Relaxed structures: P-1 CaGe2O5(100) on C2/c Ta2O5(110)

1 cell of CaGe2O5(100) on 1 of Ta2O5(110), with [010] along [001]; the film is strained by +1.5% and −1.3% in the plane and +0.1% along its normal. The learned potential PET-MAD placed the film on the substrate, for up to three pairs of terminations. DFT then relaxed up to 6 Å on each side of the interface, with the rest of the substrate held and the rest of the film rigid, and the same atoms of each slab alone.

The interface (8 Ca, 16 Ge, 80 O and 16 Ta atoms), relaxed in r2SCAN+rVV10:
120
Lattice="5.5109 0 0 -1.585 6.6548 0 0 0 51.2" pbc="T T F"
O 1.065 6.513 6.774
O 2.091 3.45 6.907
Ta 2.144 1.623 7.421
O -0.37 3.926 7.828
O 0.434 1.407 7.927
Ta 1.289 5.003 8.017
O 3.337 1.763 8.784
O 2.851 5.627 8.864
Ta -0.527 2.69 9.25
O 0.136 5.959 9.341
O 1.294 3.523 9.676
O 4.011 3.858 10.41
Ta -1.422 6.007 10.385
O -0.115 1.186 10.488
O 2.562 1.565 11.408
Ta 2.196 3.437 11.454
O 2.305 5.546 11.507
O -0.465 5.787 12.187
O 0.659 3.413 12.447
Ta 2.908 0.199 12.672
O 3.414 3.611 12.955
O 4.437 0.906 13.424
Ta -0.568 4.319 13.708
O 1.682 1.105 13.933
O 1.221 5.385 14.193
O 3.976 5.638 14.841
Ta 0.153 1.094 14.966
O -0.207 2.971 15.015
O 2.548 3.305 15.872
Ta 2.188 5.182 15.921
O 3.876 0.638 16.045
O 1.12 0.891 16.693
O 0.659 5.171 16.953
Ta 2.908 1.957 17.179
O 3.415 5.37 17.462
O 4.437 2.665 17.931
Ta -0.567 6.077 18.215
O 1.682 2.863 18.44
O 2.806 0.489 18.7
O 0.043 0.73 19.362
Ta 0.154 2.859 19.463
O -0.211 4.732 19.517
Ta 3.766 0.236 20.439
O 3.88 2.429 20.53
O 2.526 5.055 20.481
O 1.096 2.704 21.201
O 2.204 0.223 21.453
Ta 2.992 3.632 21.767
O 4.942 0.551 21.989
O -0.99 4.426 22.523
Ta 1.018 1.222 22.672
O 2.811 2.192 23.034
O 1.87 4.672 23.173
O 0.38 2.596 23.916
Ta 0.226 4.656 24.011
O -0.363 6.534 24.143
Ca 2.361 2.814 25.099
O 4.266 4.043 25.365
O 1.283 4.749 25.86
Ca 3.718 6.285 26.132
O 0.745 1.813 26.451
Ge -0.673 2.852 26.573
O 3.581 1.616 26.662
O 0.175 6.476 27.522
Ge 1.099 4.933 27.822
Ge 1.925 1.578 27.949
O -0.462 3.941 27.885
O 2.142 3.404 28.09
O 2.79 5.832 28.225
O 0.47 1.477 29.19
Ge 4.563 0.461 29.43
O 3.134 1.466 29.412
Ca 3.745 4.009 29.659
O 0.639 5.177 29.787
O 3.352 6.341 30.983
Ca 1.616 0.908 31.174
O 2.319 3.338 31.342
Ge 0.881 4.333 31.3
O -0.505 3.291 31.585
O 1.055 5.66 32.435
O 3.44 1.402 32.485
Ge 3.532 3.188 32.842
Ge 2.739 6.515 32.842
O 0.497 0.715 33.248
O 3.624 4.973 33.198
O 2.058 3.084 34.099
O 4.745 3.037 34.341
Ge 0.672 2.042 34.383
Ca -0.063 5.468 34.509
O 3.712 0.035 34.7
O 1.048 1.257 35.92
Ca 3.239 2.479 36.111
Ge 2.503 5.905 36.237
O 3.942 4.91 36.279
O 1.118 4.863 36.522
O 4.263 0.577 37.372
O -0.449 2.974 37.422
Ge 0.436 1.432 37.778
Ge -0.356 4.759 37.778
O -0.264 6.545 38.134
O 2.12 2.287 38.184
O 3.681 4.655 39.036
Ge 2.294 3.629 39.283
O 0.852 4.62 39.299
Ca 3.169 0.329 39.492
O -0.256 1.497 39.586
O 2.688 2.944 40.842
Ca -0.705 4.307 41.144
Ge 0.263 1.029 41.189
O 1.735 0.076 41.339
O 3.016 6.49 41.755
O 0.302 2.49 42.087
Ge 1.983 3.22 42.56
O 1.029 4.773 42.575
O 3.518 4.118 43.098
Ge 0.739 6.635 43.198
O 2.589 1.754 43.304
Ge 3.314 5.796 43.484
O -0.749 6.467 44.095
O 1.999 6.337 44.427

The slab of C2/c Ta2O5(110) alone (40 O and 16 Ta atoms), relaxed in r2SCAN+rVV10:
56
Lattice="5.5109 0 0 -1.585 6.6548 0 0 0 30.72" pbc="T T F"
O 1.065 6.513 6.691
O 2.091 3.45 6.824
Ta 2.144 1.623 7.338
O -0.37 3.926 7.745
O 0.434 1.407 7.844
Ta 1.289 5.003 7.934
O 3.337 1.763 8.701
O 2.851 5.627 8.781
Ta -0.527 2.69 9.167
O 0.136 5.959 9.258
O 1.294 3.523 9.594
O 4.011 3.858 10.327
Ta -1.422 6.007 10.302
O -0.115 1.186 10.405
O 2.562 1.565 11.325
Ta 2.196 3.437 11.371
O 2.305 5.546 11.424
O -0.465 5.787 12.104
O 0.659 3.413 12.364
Ta 2.908 0.199 12.589
O 3.414 3.611 12.872
O 4.437 0.906 13.341
Ta -0.568 4.319 13.625
O 1.682 1.105 13.85
O 1.221 5.385 14.11
O 3.976 5.638 14.758
Ta 0.153 1.094 14.883
O -0.207 2.971 14.932
O 2.548 3.305 15.789
Ta 2.188 5.182 15.838
O 3.876 0.638 15.963
O 1.12 0.891 16.61
O 0.659 5.171 16.87
Ta 2.908 1.957 17.096
O 3.415 5.37 17.379
O 4.437 2.665 17.848
Ta -0.567 6.077 18.132
O 1.682 2.863 18.357
O 2.806 0.489 18.617
O 0.041 0.735 19.294
Ta 0.143 2.846 19.353
O -0.219 4.72 19.408
O 2.458 5.089 20.311
Ta 3.775 0.273 20.406
O 3.842 2.42 20.392
O 1.048 2.751 21.127
O 2.223 0.33 21.465
Ta 2.86 3.584 21.551
O 5.016 0.642 21.927
O -0.998 4.5 22.028
Ta 1.057 1.263 22.798
O 1.882 4.856 22.869
O 2.715 2.36 22.988
Ta 0.184 4.633 23.403
O 0.254 2.8 23.903
O -0.31 6.415 24.031

The strained slab of P-1 CaGe2O5(100) alone (8 Ca, 16 Ge and 40 O atoms), relaxed in r2SCAN+rVV10:
64
Lattice="5.5109 0 0 -1.585 6.6548 0 0 0 33.6" pbc="T T F"
O 4.279 3.626 7.041
Ca 2.062 3.094 7.227
O 1.729 4.931 8.22
O 0.611 1.704 8.385
Ca 3.879 5.809 8.43
Ge 4.689 2.733 8.493
O 3.297 1.674 8.71
O -0.562 4.007 9.672
O 0.129 6.451 9.728
Ge 1.885 1.551 10.044
Ge 1.137 4.926 9.954
O 2.015 3.338 10.31
O 2.809 5.764 10.468
O 0.4 1.523 11.268
O 3.109 1.422 11.52
Ge 4.558 0.446 11.578
Ca 3.826 3.861 11.702
O 0.53 5.071 11.874
O 3.356 6.337 13.109
Ca 1.621 0.904 13.3
Ge 0.885 4.33 13.426
O 2.323 3.335 13.468
O -0.501 3.288 13.711
O 3.444 1.399 14.611
O 1.059 5.657 14.561
Ge 3.536 3.184 14.967
Ge 2.744 6.512 14.968
O 3.629 4.97 15.323
O 0.501 0.712 15.373
O 2.062 3.08 16.225
Ge 0.676 2.038 16.509
O 4.749 3.034 16.467
Ca -0.059 5.464 16.635
O 3.716 0.031 16.826
O 1.052 1.254 18.046
Ca 3.243 2.476 18.237
O 3.946 4.906 18.404
Ge 2.508 5.901 18.363
O 1.122 4.859 18.648
O 4.267 0.574 19.498
O -0.444 2.97 19.548
Ge 0.44 1.428 19.904
Ge -0.352 4.756 19.904
O 2.124 2.283 20.31
O -0.26 6.541 20.26
O 3.685 4.652 21.162
Ge 2.298 3.625 21.409
O 0.856 4.617 21.424
Ca 3.173 0.325 21.617
O -0.252 1.494 21.712
O 2.692 2.94 22.968
Ge 0.267 1.026 23.315
Ca -0.7 4.303 23.27
O 1.739 0.072 23.464
O 3.02 6.487 23.881
O 0.306 2.486 24.213
Ge 1.987 3.216 24.686
O 1.033 4.77 24.701
O 3.522 4.115 25.224
Ge 0.744 6.632 25.324
O 2.593 1.751 25.43
Ge 3.318 5.793 25.61
O -0.745 6.464 26.221
O 2.003 6.334 26.553

The interface (8 Ca, 16 Ge, 80 O and 16 Ta atoms), relaxed in r2SCAN+rVV10:
120
Lattice="5.5109 0 0 -1.585 6.6548 0 0 0 51.2" pbc="T T F"
O 1.065 6.513 6.773
O 2.091 3.45 6.906
Ta 2.144 1.623 7.42
O -0.37 3.926 7.827
O 0.434 1.407 7.926
Ta 1.289 5.003 8.016
O 3.337 1.763 8.783
O 2.851 5.627 8.864
Ta -0.527 2.69 9.249
O 0.136 5.959 9.34
O 1.294 3.523 9.676
O 4.011 3.858 10.41
Ta -1.422 6.007 10.384
O -0.115 1.186 10.487
O 2.562 1.565 11.407
Ta 2.196 3.437 11.453
O 2.305 5.546 11.506
O -0.465 5.787 12.186
O 0.659 3.413 12.446
Ta 2.908 0.199 12.671
O 3.414 3.611 12.955
O 4.437 0.906 13.424
Ta -0.568 4.319 13.707
O 1.682 1.105 13.932
O 1.221 5.385 14.193
O 3.976 5.638 14.841
Ta 0.153 1.094 14.965
O -0.207 2.971 15.014
O 2.548 3.305 15.871
Ta 2.188 5.182 15.92
O 3.876 0.638 16.045
O 1.12 0.891 16.693
O 0.659 5.171 16.953
Ta 2.908 1.957 17.178
O 3.415 5.37 17.462
O 4.437 2.665 17.931
Ta -0.567 6.077 18.214
O 1.682 2.863 18.439
O 2.806 0.489 18.699
O 0.048 0.742 19.348
Ta 0.161 2.843 19.47
O -0.206 4.723 19.52
Ta 3.748 0.275 20.442
O 2.563 5.039 20.398
O 3.898 2.415 20.607
O 1.172 2.647 21.177
O 2.221 0.263 21.441
Ta 2.863 3.705 21.697
O 4.939 0.383 21.962
Ta 0.932 1.117 22.732
O 4.28 4.437 22.691
O 1.593 4.679 22.927
O 2.791 2.181 23.267
O 0.106 2.502 23.611
Ta 0.154 4.534 24.043
O -0.366 6.489 24.133
Ge 3.049 2.518 24.965
O 1.626 3.543 25.282
O 4.365 3.569 25.493
O 2.892 1.197 26.128
O 0.463 5.313 26.139
Ge 1.375 0.239 26.692
Ge 0.586 3.547 26.769
O 0.404 1.752 26.878
O 3.605 6.124 27.116
O 2.027 3.673 27.943
Ge 3.429 4.734 28.129
Ca 4.111 1.317 28.18
O -0.643 3.711 28.175
O 2.044 0.049 28.446
O 3.062 5.377 29.73
Ca 0.905 4.158 29.949
Ge 1.617 0.75 30.022
O 0.168 1.725 30.025
O 2.989 1.798 30.308
O -0.137 6.067 31.143
O 4.575 3.67 31.193
Ge 4.483 1.885 31.549
Ge 3.69 5.212 31.549
O 4.39 0.099 31.905
O 2.006 4.357 31.955
O 0.445 1.989 32.806
O 3.27 2.035 33.049
Ge 1.831 3.031 33.09
Ca 0.982 6.26 33.217
O 4.302 5.038 33.407
O 1.455 3.815 34.627
Ca 4.775 2.593 34.818
Ge 3.926 5.822 34.945
O 4.073 0.163 34.986
O 1.386 0.21 35.229
O 2.952 2.099 36.13
O 3.752 4.496 36.08
Ge 2.86 0.313 36.486
Ge 2.067 3.641 36.486
O 1.182 5.183 36.842
O 0.383 2.786 36.892
O 4.334 0.417 37.743
O 1.647 0.464 37.985
Ge 0.209 1.459 38.027
Ca -0.641 4.688 38.153
O 2.68 3.466 38.344
O -0.149 2.203 39.576
Ca 3.151 0.985 39.756
Ge 2.297 4.23 39.877
O 0.846 5.201 39.934
O 3.648 5.314 40.175
O 2.134 2.897 40.989
O 1.337 0.469 41.139
Ge -0.384 5.339 41.415
Ge 0.46 2.058 41.497
O -0.554 3.582 41.722
O 4.276 1.134 41.778
O 1.025 5.462 42.752
Ca 3.207 2.927 43.046
Ge 2.425 6.516 42.961
O 3.857 5.486 43.06
O 1.049 2.068 43.234
Ca 1.381 0.245 44.247
O 3.616 0.765 44.406

The strained slab of P-1 CaGe2O5(100) alone (8 Ca, 16 Ge and 40 O atoms), relaxed in r2SCAN+rVV10:
64
Lattice="5.5109 0 0 -1.585 6.6548 0 0 0 33.6" pbc="T T F"
O 1.316 3.512 7.044
O 4.088 3.648 7.389
Ge 2.638 2.968 7.974
O 0.318 5.58 8.194
Ge 0.069 3.807 8.287
O 2.828 1.292 8.371
Ge 1.298 0.4 8.923
O 0.333 1.951 8.905
O 3.545 6.331 9.41
O 2.335 3.662 9.707
O -0.537 3.9 10.154
Ca 4.108 1.493 10.339
Ge 3.505 4.857 10.287
O 2.021 0.146 10.634
O 2.976 5.295 11.893
Ca 0.903 4.113 11.993
Ge 1.605 0.786 12.207
O 0.143 1.753 12.174
O 2.951 1.866 12.486
O 4.556 3.684 13.337
O -0.156 6.081 13.287
Ge 4.463 1.899 13.694
Ge 3.671 5.226 13.694
O 4.371 0.113 14.05
O 1.987 4.371 14.1
O 0.426 2.002 14.951
O 3.25 2.049 15.193
Ge 1.812 3.045 15.235
Ca 0.963 6.273 15.361
O 4.283 5.052 15.552
O 1.436 3.829 16.772
Ca 4.756 2.607 16.963
O 4.053 0.177 17.131
Ge 3.907 5.836 17.089
O 1.367 0.224 17.374
O 3.732 4.51 18.224
O 2.933 2.113 18.274
Ge 2.841 0.327 18.63
Ge 2.048 3.655 18.63
O 0.364 2.8 19.036
O 1.163 5.197 18.986
O 4.314 0.431 19.888
O 1.628 0.478 20.13
Ge 0.189 1.473 20.171
Ca -0.66 4.702 20.298
O 2.66 3.48 20.489
O -0.168 2.217 21.72
Ca 3.132 0.999 21.901
Ge 2.278 4.244 22.022
O 0.827 5.215 22.079
O 3.628 5.328 22.32
O 2.115 2.911 23.134
O 1.318 0.483 23.284
Ge 0.441 2.071 23.642
Ge -0.403 5.353 23.559
O 4.257 1.148 23.923
O -0.573 3.596 23.867
O 1.006 5.476 24.896
Ge 2.405 6.529 25.105
Ca 3.188 2.941 25.19
O 3.838 5.5 25.204
O 1.03 2.082 25.378
Ca 1.362 0.259 26.391
O 3.596 0.779 26.551

The interface (8 Ca, 16 Ge, 80 O and 16 Ta atoms), relaxed in r2SCAN+rVV10:
120
Lattice="5.5109 0 0 -1.585 6.6548 0 0 0 53.76" pbc="T T F"
O 1.065 6.513 7.373
O 2.091 3.45 7.506
Ta 2.144 1.623 8.02
O -0.37 3.926 8.427
O 0.434 1.407 8.526
Ta 1.289 5.003 8.616
O 3.337 1.763 9.383
O 2.851 5.627 9.463
Ta -0.527 2.69 9.849
O 0.136 5.959 9.94
O 1.294 3.523 10.275
O 4.011 3.858 11.009
Ta -1.422 6.007 10.984
O -0.115 1.186 11.087
O 2.562 1.565 12.007
Ta 2.196 3.437 12.053
O 2.305 5.546 12.105
O -0.465 5.787 12.785
O 0.659 3.413 13.045
Ta 2.908 0.199 13.271
O 3.414 3.611 13.554
O 4.437 0.906 14.023
Ta -0.568 4.319 14.307
O 1.682 1.105 14.532
O 1.221 5.385 14.792
O 3.976 5.638 15.44
Ta 0.153 1.094 15.565
O -0.207 2.971 15.614
O 2.548 3.305 16.471
Ta 2.188 5.182 16.52
O 3.876 0.638 16.644
O 1.12 0.891 17.292
O 0.659 5.171 17.552
Ta 2.908 1.957 17.778
O 3.415 5.37 18.061
O 4.437 2.665 18.53
Ta -0.567 6.077 18.814
O 1.682 2.863 19.039
O 2.806 0.489 19.299
O 0.045 0.737 19.961
Ta 0.142 2.86 20.047
O -0.22 4.73 20.11
O 2.487 5.057 21.045
Ta 3.803 0.239 21.055
O 3.851 2.426 21.107
O 1.057 2.728 21.809
O 2.221 0.262 22.069
Ta 2.87 3.561 22.307
O 4.999 0.576 22.577
O -1.027 4.426 22.917
Ta 1.09 1.173 23.372
O 2.74 2.264 23.677
O 1.852 4.747 23.717
Ta 0.161 4.551 24.312
O 0.299 2.581 24.616
O -0.296 6.464 24.707
O -0.281 4.377 26.273
Ca 0.173 2.151 26.859
O 3.277 6.625 27.207
Ge -0.765 5.641 27.365
O 2.019 0.216 27.666
O 3.732 2.068 28.23
Ge 3.633 0.186 28.613
O -1.044 4.547 28.724
O 1.924 4.974 28.907
Ge 2.983 3.5 29.007
O 1.253 2.649 29.197
O 5.065 0.378 29.973
O 2.501 0.288 30.265
Ge 1.04 1.263 30.272
Ca 0.298 4.517 30.482
O 3.529 3.188 30.724
O 0.706 1.989 31.87
Ca 4.029 0.795 32.087
Ge 3.179 4.024 32.214
O 1.741 5.019 32.255
O -0.946 5.066 32.498
O 3.005 2.697 33.349
O 2.205 0.3 33.398
Ge 1.32 1.842 33.755
Ge 0.528 5.17 33.755
O 0.435 3.384 34.111
O 5.147 0.988 34.161
O 2.002 5.274 35.012
O -0.685 5.32 35.254
Ge 3.388 6.316 35.296
Ca 4.123 2.89 35.422
O 1.933 1.668 35.613
O 4.597 0.445 36.833
Ca 0.821 5.878 37.024
Ge 1.556 2.453 37.15
O 0.118 3.448 37.192
O 2.942 3.495 37.435
O 1.382 1.126 38.285
O -1.002 5.384 38.335
Ge 5.209 0.271 38.691
Ge 4.416 3.598 38.691
O 4.324 1.813 39.047
O 1.94 6.071 39.097
O 0.379 3.702 39.949
O 3.203 3.749 40.191
Ge 1.765 4.744 40.233
Ca 2.5 1.318 40.359
O 0.31 0.097 40.55
O 1.381 5.547 41.727
Ca -0.841 4.144 41.992
Ge -0.015 0.825 42.153
O 4.033 1.792 42.197
O 1.458 1.728 42.468
O 3.698 6.068 43.2
Ge 1.95 5.227 43.423
O 2.986 3.765 43.547
O 0.435 4.268 43.817
Ge 2.883 1.91 43.891
O 2.861 0.022 44.214
O 4.472 1.91 44.846
O 1.585 2.015 45.239
Ge 0.176 3.144 45.218
Ca -0.653 6.258 45.304
O -0.201 4.335 46.374

The strained slab of P-1 CaGe2O5(100) alone (8 Ca, 16 Ge and 40 O atoms), relaxed in r2SCAN+rVV10:
64
Lattice="5.5109 0 0 -1.585 6.6548 0 0 0 33.6" pbc="T T F"
O -0.38 4.41 6.651
Ca 0.088 2.491 7.703
O 4.939 0.077 7.78
Ge -0.744 5.609 7.803
O 2.06 0.183 8.17
O 3.674 2.078 8.808
Ge 3.646 0.183 9.124
O -1.006 4.503 9.217
O 1.948 4.981 9.453
Ge 2.995 3.527 9.594
O 1.244 2.679 9.819
O 5.063 0.374 10.544
O 2.499 0.294 10.814
Ge 1.036 1.26 10.856
Ca 0.285 4.594 11.032
O 3.557 3.213 11.294
O 0.707 1.97 12.46
Ca 4.029 0.793 12.662
Ge 3.18 4.022 12.789
O 1.741 5.017 12.83
O -0.945 5.064 13.073
O 3.005 2.695 13.924
O 2.206 0.298 13.974
Ge 1.321 1.84 14.33
Ge 0.529 5.168 14.33
O 5.148 0.985 14.736
O 0.436 3.382 14.686
O 2.002 5.271 15.587
O -0.684 5.318 15.83
Ge 3.388 6.313 15.871
Ca 4.124 2.887 15.998
O 1.933 1.666 16.188
O 4.597 0.443 17.408
Ca 0.822 5.876 17.599
Ge 1.557 2.45 17.726
O 0.119 3.446 17.767
O 2.943 3.493 18.01
O 1.383 1.123 18.86
O -1.002 5.382 18.91
Ge 5.209 0.269 19.267
Ge 4.417 3.596 19.267
O 4.324 1.811 19.623
O 1.94 6.069 19.673
O 0.38 3.7 20.524
O 3.204 3.747 20.766
Ge 1.766 4.742 20.808
Ca 2.501 1.316 20.934
O 0.311 0.094 21.125
O 1.382 5.545 22.303
Ca -0.841 4.142 22.567
Ge -0.015 0.823 22.728
O 4.034 1.79 22.772
O 1.459 1.726 23.044
O 3.698 6.066 23.776
Ge 1.951 5.225 23.998
O 2.986 3.763 24.123
O 0.436 4.266 24.392
Ge 2.884 1.908 24.466
O 2.861 0.02 24.789
O 4.473 1.908 25.421
O 1.586 2.013 25.814
Ge 0.176 3.142 25.793
Ca -0.652 6.256 25.879
O -0.2 4.333 26.95
